Relaxed surfaces of NaRe4Mo3Al4O27 (Pmc21)

Miller indices refer to the conventional cell with roughly a = 35.8 Å, b = 5.4 Å, c = 5.2 Å. A slab's termination, or an adsorbate's site, needn't be the most stable one. Unless it was free, the lattice is the bulk crystal's, which may come from another functional.

A (100) slab (8 Al, 6 Mo, 2 Na, 54 O and 8 Re atoms), relaxed in r2SCAN with the first 56 atoms held:
78
Lattice="5.2315 0 0 0 5.3961 0 0 0 48.6872" pbc="T T F"
O 1.993 2.051 12.001
O 4.609 3.345 12.001
Al 3.741 1.825 12.451
Al 1.125 3.571 12.451
O 4.041 1.345 14.042
O 1.425 4.051 14.042
O 0.567 0.359 15.893
Mo 4.414 1.403 15.893
O 2.53 2.416 15.893
O 5.146 2.98 15.893
Mo 1.798 3.993 15.893
O 3.183 5.037 15.893
O 4.041 1.345 17.744
O 1.425 4.051 17.744
Al 3.741 1.825 19.335
Al 1.125 3.571 19.335
O 1.993 2.051 19.784
O 4.609 3.345 19.784
O 4.612 0.649 20.404
O 1.996 4.747 20.404
Al 1.127 0.868 20.854
Al 3.743 4.528 20.854
O 1.429 1.305 22.455
O 4.045 4.091 22.455
Mo 1.76 1.297 24.317
O 3.134 2.366 24.293
O 0.519 3.03 24.293
Mo 4.376 4.099 24.317
O 5.142 0.275 24.376
O 2.526 5.121 24.376
O 1.45 1.412 26.187
O 4.065 3.984 26.187
O 0.064 0.032 28.028
O 2.679 5.364 28.028
Re 1.39 1.351 28.05
O 0.118 2.719 28.103
O 2.733 2.677 28.103
Re 4.005 4.045 28.05
O 1.417 1.3 29.945
O 4.033 4.096 29.945
Re 1.43 1.351 31.774
O 2.862 2.575 31.803
O 0.246 2.821 31.803
Re 4.046 4.045 31.774
O 5.227 0.122 31.884
O 2.611 5.274 31.884
O 1.432 1.411 33.732
Na 4.035 1.355 33.732
Na 1.419 4.041 33.732
O 4.048 3.985 33.732
O 5.227 0.122 35.58
O 2.611 5.274 35.58
Re 1.43 1.351 35.69
O 2.862 2.575 35.661
O 0.246 2.821 35.661
Re 4.046 4.045 35.69
O 0.055 2.709 7.03
O 2.67 2.687 7.03
O 0.035 0.012 7.285
O 2.651 5.385 7.285
Mo 1.347 1.369 7.499
Mo 3.963 4.027 7.499
O 1.362 1.414 9.35
O 3.977 3.982 9.35
Al 1.118 0.879 10.945
Al 3.734 4.517 10.945
O 4.598 0.645 11.357
O 1.982 4.751 11.357
O 1.423 1.298 37.466
O 4.039 4.098 37.466
O 0.118 2.702 39.349
O 2.734 2.694 39.349
O 0.109 0.005 39.414
O 2.724 5.391 39.414
Re 1.421 1.353 39.581
Re 4.036 4.043 39.581
O 1.422 1.396 41.26
O 4.038 4 41.26
